Relaxed structures: amorphous As10Se50Te40

A learned potential made each cell by melting and quenching, and DFT then relaxed it at 0 K.

A cell of the glass, with its volume free (As10Se50Te40), relaxed in r2SCAN+rVV10:
100
Lattice="14.8991 0 0 0 14.8991 0 0 0 14.8991" pbc="T T T"
Se 11.454 7.84 0.167
Se 14.609 10.079 0.177
Te 2.817 12.534 0.223
Se 12.314 13.231 0.295
Se 0.768 3.133 0.458
Te 14.668 5.445 0.622
Te 13.018 0.797 0.692
Te 8.919 4.616 0.665
Te 4.843 9.514 0.805
Te 2.163 6.709 1.162
Te 9.246 1.909 1.293
As 1.568 14.699 1.252
Te 7.271 11.241 1.564
Se 11.381 9.569 1.76
Te 5.984 6.072 2.127
Se 9.048 13.176 2.157
Te 4.706 13.035 2.364
Se 14.812 13.51 2.57
Se 4.574 3.952 2.671
Te 8.996 9.109 2.727
Se 3.219 0.277 2.893
Te 11.489 1.513 2.878
Te 7.185 0.887 3.256
Se 12.565 5.528 3.278
Te 3.748 10.02 3.321
As 1.311 7.138 3.696
Se 0.145 10.125 3.731
As 1.279 12.269 4.14
Se 5.977 2.929 4.25
Se 1.268 4.826 4.288
Se 6.947 6.438 4.442
Se 3.505 7.675 4.49
Se 8.736 4.887 4.659
Te 10.734 6.52 4.79
Se 12.993 9.991 4.816
Se 9.376 10.185 4.92
Se 5.711 13.911 4.97
Se 13.755 2.534 5.147
As 13.923 4.942 5.228
Te 12.882 13.939 5.202
Se 9.138 13.749 5.548
Se 3.856 14.841 6.02
Se 0.271 13.202 6.119
Se 10.415 1.904 6.58
Te 2.763 10.03 6.598
Te 4.025 4.386 6.742
As 8.323 0.747 6.845
Se 0.301 2.331 6.989
Se 0.78 8.463 7.056
As 13.751 9.896 7.148
Te 9.072 8.293 7.299
As 8.439 12.283 7.39
Se 6.527 7.94 7.606
Se 12.557 7.868 7.64
Se 6.306 4.026 7.702
Te 11.747 13.682 7.74
Se 3.539 6.644 7.772
Se 10.631 11.321 7.84
As 9.858 3.795 8.045
Se 2.283 11.871 8.305
Se 4.843 14.757 8.262
Se 5.894 9.932 8.698
Se 8.524 14.234 8.839
Te 13.578 1.804 8.95
Te 12.236 4.19 9.138
Te 13.861 12.781 9.357
Te 2.808 0.435 9.627
Te 9.641 6.898 9.787
Se 8.832 2.588 9.856
Te 5.971 2.776 10.011
Se 3.229 3.079 10.016
Se 1.101 7.036 10.219
Te 12.003 8.226 10.169
Te 3.26 10.483 10.339
Te 3.535 6.084 10.413
As 6.972 9.294 10.84
Se 8.261 11.368 10.993
Se 12.188 13.096 11.265
Te 6.066 12.632 11.674
Te 12.092 0.724 11.808
Te 6.87 5.043 11.774
Se 7.341 0.004 11.875
Se 1.242 11.018 11.858
Se 0.166 6.955 12.337
Se 5.163 9.631 12.4
Te 14.784 0.336 12.586
Te 3.209 13.939 12.619
Te 1.104 2.833 12.78
Se 11.537 5.517 12.75
Se 10.83 9.027 13.143
As 9.907 3.829 13.232
Se 2.868 5.597 13.172
Se 8.451 9.054 13.516
Te 4.154 1.543 13.591
Te 1.36 9.058 13.681
Se 12.242 3.431 13.761
Te 5.106 4.604 13.894
Se 7.705 6.914 13.92
Te 6.662 0.534 14.28
Te 9.869 13.288 14.63

A cell of the glass, with its volume free (As10Se50Te40), relaxed in r2SCAN+rVV10:
100
Lattice="14.8644 0 0 0 14.8644 0 0 0 14.8644" pbc="T T T"
Se 6.871 7.557 0.112
Se 6.31 13.481 0.092
Se 0.522 0.423 0.418
As 2.914 0.222 0.452
Te 7.107 11.01 0.454
Se 8.099 3.585 0.609
Te 14.662 4.543 0.61
Te 13.003 8.944 0.573
Te 2.469 10.986 0.666
As 6.208 2.135 1.049
Se 13.049 11.416 1.289
As 10.636 11.503 1.303
Se 11.56 5.282 1.59
Se 4.6 3.823 1.714
Se 3.18 13.144 1.913
Se 12.502 0.033 2.2
Se 0.134 6.197 2.487
Se 9.574 6.217 2.523
Se 11.454 1.989 2.784
Te 0.175 0.492 2.995
Se 12.262 8.553 3.117
Se 4.691 10.071 3.19
Te 8.219 14.741 3.312
Se 6.401 1.711 3.433
Se 0.142 2.905 3.352
Se 3.259 6.5 3.415
As 12.775 6.258 3.501
Te 5.547 7.69 3.623
Se 10.395 12.374 3.6
Te 8.635 8.996 3.946
Te 0.63 9.659 3.896
Se 8.232 11.521 4.1
Te 8.666 4.593 4.238
Te 3.665 0.505 4.581
Te 10.085 1.169 4.85
Te 2.954 10.597 5.03
Se 3.508 2.917 5.289
Te 2.493 6.36 5.833
Se 13.153 0.828 5.923
Te 0.064 7.82 5.881
Se 10.441 4.511 6.009
Se 5.337 13.117 6.02
Se 1.82 14.336 6.111
Te 12.338 9.944 6.364
As 0.574 1.503 6.521
Te 8.184 7.896 6.466
Se 13.751 12.058 6.658
Se 5.925 4.901 6.858
Te 5.981 10.78 6.964
Se 6.702 1.635 7.132
Te 10.648 6.903 7.239
Te 10.142 13.924 7.237
Se 14.679 4.568 7.349
As 4.679 2.911 7.467
Se 0.901 11.288 7.636
As 6.361 14.236 7.922
As 12.53 14.756 8.085
Te 5.144 6.847 8.372
Te 8.846 10.58 8.531
Se 12.937 5.333 8.72
Se 0.367 1.226 8.88
Te 4.028 10.383 8.886
Te 11.48 9.606 8.984
Te 1.301 3.785 9.299
Se 12.047 1.865 9.427
Se 4.453 14.388 9.405
Se 9.418 12.883 9.512
Te 1.825 6.704 9.582
Te 8.833 3.94 9.807
Te 14.11 7.594 9.844
Te 0.362 10.41 10.019
Se 9.801 1.594 10.139
Se 6.972 7.007 10.151
Se 4.455 4.295 10.548
Te 5.168 12.274 10.683
Te 14.328 13.46 10.898
Te 10.778 5.115 11.278
Te 3.59 2.157 11.693
Te 10.093 8.062 11.782
Se 12.156 12.653 11.923
Te 6.218 5.455 12.163
Se 14.406 0.925 12.281
Te 6.997 1.771 12.383
Se 2.933 8.121 12.456
Te 7.277 13.888 12.584
Se 9.787 10.52 12.735
Se 7.431 10.572 12.816
Se 14.444 9.689 12.958
Se 12.261 1.162 13.131
Te 1.322 12.129 13.132
Se 3.14 14.095 13.159
Se 14.287 6.272 13.504
Se 2.278 3.353 13.576
Se 9.113 2.364 13.719
Te 8.858 6.481 13.75
As 1.021 8.043 14.002
As 12.483 13.801 14.099
Te 4.514 9.12 14.261
Se 3.91 4.761 14.549
Se 10.219 13.53 14.861

A cell of the glass, with its volume free (As10Se50Te40), relaxed in r2SCAN+rVV10:
100
Lattice="14.857 0 0 0 14.857 0 0 0 14.857" pbc="T T T"
Se 11.349 8.849 0.004
Te 11.758 3.426 0.33
Se 4.365 3.807 0.337
As 8.913 13.516 0.421
Se 14.27 6.464 0.471
As 9.785 7.187 0.635
Te 13.289 1.174 1.133
Se 1.668 12.212 1.113
Se 5.333 13.808 1.083
Se 2.158 1.123 1.272
As 1.329 7.71 1.309
Te 7.639 1.957 1.444
Se 4.908 9.86 1.357
Se 13.893 10.363 1.956
As 12.285 8.656 2.223
Se 8.656 8.604 2.417
Te 11.17 14.788 2.482
Te 0.571 13.943 2.639
Te 14.824 4.123 2.653
Se 1.748 5.919 2.937
Te 9.843 2.283 3.094
Se 4.8 7.063 3.249
Se 10.372 10.012 3.194
Te 6.263 11.045 3.208
Se 7.918 5.167 3.658
Se 2.772 2.763 3.839
Te 12.584 5.284 3.883
Te 13.4 12.097 3.941
Te 5.143 1.419 3.971
Te 5.421 4.619 4.051
Te 8.746 13.013 4.251
As 7.851 7.252 4.918
Se 3.458 7.865 5.001
Se 4.627 11.349 5.136
Se 7.569 0.21 5.196
Te 13.864 8.134 5.159
Se 3.857 14.44 5.199
Se 11.988 3.348 5.376
Se 10.111 6.644 5.509
Se 1.752 2.088 5.846
Se 13.672 14.225 5.804
Se 14.339 10.568 5.877
As 11.399 14.76 6.15
Se 4.89 9.252 6.217
Te 11.215 8.907 6.258
Se 10.252 12.612 6.284
Te 0.996 4.36 6.856
Se 6.54 6.333 7.008
Se 8.023 3.456 7.085
Se 8.483 9.653 7.063
As 4.401 14.82 7.526
Se 4.451 2.418 7.7
Te 13.58 3.149 7.669
Te 1.646 12.479 7.681
Te 6.858 14.096 7.809
Se 1.811 8.787 8.17
Te 10.01 4.315 8.482
Te 7.984 7.684 8.563
Se 11.922 14.799 8.566
Se 11.782 8.332 8.663
Te 6.537 2.872 9.138
Se 1.971 14.527 9.188
Te 0.266 7.131 9.352
Te 14.14 11.536 9.619
Te 10.484 10.561 9.685
As 1.83 10.682 9.661
Te 9.81 0.304 9.893
Te 3.988 5.342 9.9
Se 12.348 5.255 10.415
Te 5.711 10.147 10.374
Se 5.954 14.136 10.384
Te 0.089 2.557 10.451
Se 4.424 12.357 10.525
Se 9.123 3.581 10.706
Te 14.677 14.43 10.702
Se 9.316 12.837 10.988
Te 3.838 2.833 11.109
Se 1.948 6.308 11.101
As 12.609 3.021 11.531
Te 12.463 10.572 11.649
Te 8.47 6.087 11.987
Te 11.281 6.661 12.276
As 10.985 13.734 12.578
Se 5.487 9.172 12.72
Se 14.286 7.391 13.116
Te 2.675 9.468 13.088
Se 2.942 3.873 13.315
Se 13.702 3.746 13.498
Se 9.345 0.36 13.602
Se -0.001 9.616 13.614
Te 0.811 12.942 13.629
Te 5.108 0.11 13.69
Te 2.202 0.552 13.693
Se 8.191 7.964 13.873
Se 7.881 11.579 14.12
Te 8.066 3.841 14.219
Te 5.311 11.677 14.345
Se 2.938 7.245 14.401
Se 10.852 12.252 14.49
Se 6.059 5.385 14.833

A cell of the glass, with its volume free (As10Se50Te40), relaxed in r2SCAN+rVV10:
100
Lattice="14.8103 0 0 0 14.8103 0 0 0 14.8103" pbc="T T T"
Te 8.448 1.924 0.279
Se 6.112 5.325 0.271
Te 9.106 8.21 0.528
Se 5.507 1.685 0.574
Te 6.609 11.482 0.826
Se 11.036 11.555 0.831
Te 12.525 3.648 0.945
Se 9.883 3.876 1.063
Te 3.443 0.091 1.192
Te 12.066 13.927 1.308
Se 4.047 5.353 1.445
Te 14.801 13.163 1.474
Te 3.487 8.611 1.628
Te 2.989 11.318 1.723
Te 1.631 2.31 2.25
Se 7.971 9.912 2.215
Te 9.071 0.094 2.37
Se 0.095 4.649 2.402
Te 12.509 10.237 2.392
As 4.87 2.967 2.792
Se 12.674 1.756 2.888
Se 7.05 3.958 3.118
Se 1.946 7.694 3.472
Te 10.171 6.309 3.567
Se 12.632 6.987 3.634
Se 4.654 12.13 3.566
Se 5.485 0.623 3.756
Te 10.446 1.86 4.026
As 13.495 4.811 4.368
Se 14.756 14.054 4.441
Se 12.138 11.692 4.481
Se 1.094 1.245 4.649
Te 8.136 12.574 4.809
Te 3.666 7.523 5.319
Se 3.288 12.775 5.345
Te 3.774 3.759 5.413
Te 6.402 4.564 5.648
Te 3.855 0.592 5.657
Se 0.499 5.643 5.745
As 11.731 9.743 5.865
Te 9.618 6.486 6.239
Se 7.984 1.489 6.334
Se 7.975 10.482 6.312
Se 14.087 9.309 6.391
Se 5.689 10.05 6.537
Te 9.44 14.111 6.708
Te 12.847 0.124 6.772
Se 10.825 4.341 7.007
Se 2.67 9.217 7.03
Te 14.075 6.486 7.8
Se 11.058 10.906 7.869
Te 14.728 11.261 7.938
Te 0.678 14.704 7.886
Te 8.994 2.971 8.159
Se 5.933 5.588 8.406
Se 3.901 13.071 8.41
As 5.091 10.904 8.74
Se 4.705 2.053 8.785
As 1.428 3.411 8.84
Te 2.606 7.533 8.991
Te 11.502 0.808 9.143
Se 13.983 4.205 9.058
Se 8.817 8.364 9.221
Se 7.306 11.702 9.198
As 11.175 8.915 9.269
Se 6.668 1.061 9.7
As 5.034 4.071 10.034
Te 5.173 7.807 10.053
Se 14.768 10.092 10.205
Te 0.672 1.33 10.254
Te 8.774 6.012 10.374
Se 2.712 4.652 10.52
Se 12.633 13.723 10.577
Te 2.958 12.677 10.734
Se 9.086 13.831 10.796
Se 10.981 10.022 11.386
Se 10.173 2.575 11.571
Se 0.176 6.454 11.724
As 13.145 11.048 11.78
Te 7.389 12.106 11.827
Se 4.703 9.681 11.994
Te 6.301 1.5 12.204
As 10.961 13.647 12.303
Se 8.119 3.515 12.427
Te 12.52 5.312 12.449
Se 10.197 6.577 12.379
Te 4.93 13.533 12.501
Se 0.316 3.199 12.671
Se 5.498 6.134 12.927
Se 11.185 1.153 13.171
Se 7.949 8.97 13.257
Se 14.176 9.777 13.602
Se 2.252 0.177 13.681
Te 1.368 6.864 13.844
As 5.623 8.402 13.765
Te 0.836 11.874 13.837
Te 14.635 1.046 13.951
Te 2.329 4.191 14.361
Se 8.081 13.216 14.481
Se 12.57 6.221 14.775

A cell of the glass, with its volume free (As10Se50Te40), relaxed in r2SCAN+rVV10:
100
Lattice="14.941 0 0 0 14.941 0 0 0 14.941" pbc="T T T"
Te 7.052 11.908 0.138
Te 9.055 4.534 0.239
Se 3.117 2.233 0.643
Te 7.355 0.967 0.722
Te 2.805 13.08 0.726
Te 6.307 4.968 0.78
Te 12.671 9.65 0.912
Te 0.69 2.699 1.111
Se 9.344 2.348 1.589
Te 1.012 8.439 1.716
Se 8.993 8.568 1.777
Se 9.002 10.941 1.801
Se 0.469 11.805 2.034
Se 14.056 13.733 2.25
Te 4.854 12.88 2.59
Se 5.735 1.435 2.704
Te 3.558 8.175 2.847
Te 6.113 3.968 3.294
Se 12.23 3.353 3.362
Se 9.398 5.653 3.491
Te 11.99 5.894 3.56
Te 0.374 0.418 3.772
Se 2.104 4.39 3.911
Se 14.646 8.201 3.918
Se 6.421 7.103 4.131
Te 12.18 11.66 4.092
Se 3.438 10.188 4.362
Te 7.391 10.285 4.369
Te 14.797 10.726 4.685
Se 3.701 13.917 4.715
Se 7.388 14.19 4.705
Se 11.168 9.45 4.819
Te 3.099 2.309 5.045
Te 14.749 4.402 5.184
As 8.7 7.105 5.269
As 10.865 2.829 5.352
Te 8.916 12.269 5.511
Se 12.012 0.734 5.611
Se 0.415 13.584 5.707
As 5.609 13.289 6.087
As 5.646 7.284 6.405
Te 2.506 9.199 6.668
Se 6.341 9.603 6.752
As 6.289 2.012 6.995
Se 12.196 3.918 7.042
Se 7.563 5.844 7.027
Se 4.249 3.369 7.105
Te 1.288 5.854 7.082
Te 11.381 6.528 7.112
Se 14.102 9.685 7.142
As 10.479 14.561 7.137
Te 11.525 9.673 7.402
Se 2.487 11.512 7.681
Se 12.068 12.939 7.774
Se 2.082 0.306 7.915
Se 5.561 14.854 7.921
Te 14.526 14.293 8.151
Te 9.486 2.971 8.754
As 14.497 6.884 8.76
Se 8.014 12.352 8.968
Se 10.645 0.759 9.243
Se 6.954 2.739 9.195
Te 8.461 9.803 9.197
Te 9.648 6.417 9.286
Te 4.398 11.687 9.421
Te 1.929 2.006 9.746
Se 1.622 7.873 9.705
Se 14.448 4.694 9.818
Se 5.656 6.293 10.272
Se 0.743 9.893 10.53
Te 14.482 1.13 10.691
Te 12.296 9.947 10.689
Te 12.623 12.665 10.999
As 12.429 4.396 11.138
Se 11.41 6.597 11.203
Se 7.112 12.719 11.162
As 4.646 8.213 11.336
Te 2.579 12.576 11.306
Se 9.826 9.885 11.371
Se 7.767 14.828 11.894
Se 3.517 14.825 12.013
Se 5.132 2.983 12.118
Te 6.768 4.979 12.175
Se 6.687 8.992 12.428
Se 11.514 1.082 12.552
Se 0.209 9.327 12.769
Se 13.815 4.668 13.088
Te 3.011 3.572 13.326
Se 3.55 7.244 13.272
Se 13.56 12.659 13.396
Te 9.712 14.415 13.504
Te 2.528 9.541 13.832
Se 14.736 1.147 14.141
Te 4.942 14.165 14.091
Se 12.039 7.778 14.294
Te 9.438 7.925 14.313
Se 11.812 11.773 14.716
As 12.433 1.509 14.756
Se 12.425 3.979 14.847
Te 5.761 9.52 14.78

A cell of the glass, with its volume free (As10Se50Te40), relaxed in r2SCAN+rVV10:
100
Lattice="14.6927 0 0 0 14.6927 0 0 0 14.6927" pbc="T T T"
Te 1.507 0.619 0.453
Te 4.235 13.543 0.471
As 9.809 14.508 0.492
Se 0.547 10.263 0.92
Te 6.815 12.356 1.064
Te 11.964 3.521 1.181
Se 9.595 6.527 1.41
Se 8.11 1.008 1.767
Se 12.946 7.545 1.921
Te 12.403 0.386 2.048
Se 5.484 6.904 2.042
As 7.946 4.862 2.097
As 0.62 8.161 2.087
Se 0.951 13.62 2.382
Se 5.469 3.087 2.501
As 4.017 5 2.64
Se 9.328 2.828 2.72
Se 12.179 12.613 3.005
Se 9.842 12.434 3.067
Se 1.002 3.679 3.174
Se 3.1 9.836 3.402
Se 2.968 13.392 3.533
Te 8.031 9.246 3.566
As 3.325 1.126 3.708
Te 12.94 3.786 3.933
As 6.313 7.362 4.248
Te 0.567 10.176 4.176
Se 8.008 5.564 4.429
Te 12.518 6.995 4.376
Se 6.516 11.223 4.373
Te 1.629 6.071 4.74
Se 1.283 1.967 4.792
Te 9.071 14.269 4.777
Te 12.116 9.834 4.899
Te 6.426 2.785 5.073
Se 3.969 4.994 5.074
Se 4.873 0.675 5.46
Se 10.694 3.346 5.491
Te 4.543 10.084 5.6
Se 14.307 13.138 5.578
Te 12.837 0.542 5.916
Se 2.527 7.888 6.566
Se 0.679 9.275 6.636
Se 8.753 7.929 6.759
Te 10.727 13.748 6.898
Se 8.127 1.847 7.019
Te 1.775 13.463 6.968
Te 14.26 4.661 7.262
Te 11.499 4.865 7.408
Te 11.954 9.922 7.662
Se 2.713 2.93 7.79
Te 9.083 10.23 7.827
As 5.982 12.555 7.844
Se 5.311 6.935 8.188
Se 6.029 10.258 8.329
Se 5.927 3.806 8.665
Se 8.925 6.504 8.662
Te 0.14 12.27 8.925
Te 0.488 2.626 8.991
Te 6.704 1.218 9.052
Se 7.867 13.222 9.128
Se 4.082 13.442 9.163
Te 10.234 2.744 9.679
As 3.786 4.046 9.667
Se 7.01 7.217 9.839
Te 13.137 0.105 9.925
Se 2.167 9.614 9.887
Te 12.848 6.972 10.074
Te 3.738 7.573 10.233
Se 12.566 11.06 10.743
Se 12.378 2.504 10.965
Se 11.405 13.05 10.982
Se 3.812 2.134 11.194
Te 0.954 13.633 11.183
Te 3.487 11.98 11.28
Te 0.323 5.718 11.39
Te 8.623 1.305 11.624
Te 9.192 9.766 11.579
Te 6.876 11.332 11.616
Te 7.102 3.89 11.869
Se 11.524 7.64 12.1
Te 9.665 5.552 12.24
Te 1.822 8.376 12.442
Se 5.288 5.833 12.542
Se 4.594 14.046 12.727
Se 2.696 3.126 12.979
Se 5.844 9.629 13.306
Te 13.629 10.471 13.34
Se 10.486 1.492 13.604
Se 7.949 13.281 13.735
As 14.033 6.004 13.837
Te 3.419 10.188 14.048
Se 6.345 2.852 14.096
Se 8.399 6.775 14.091
Se 9.861 9.763 14.076
As 4.469 4.356 14.211
Se 11.493 11.437 14.338
Te 13.636 14.602 14.29
Se 14.098 3.662 14.416
Se 1.517 6.658 14.691
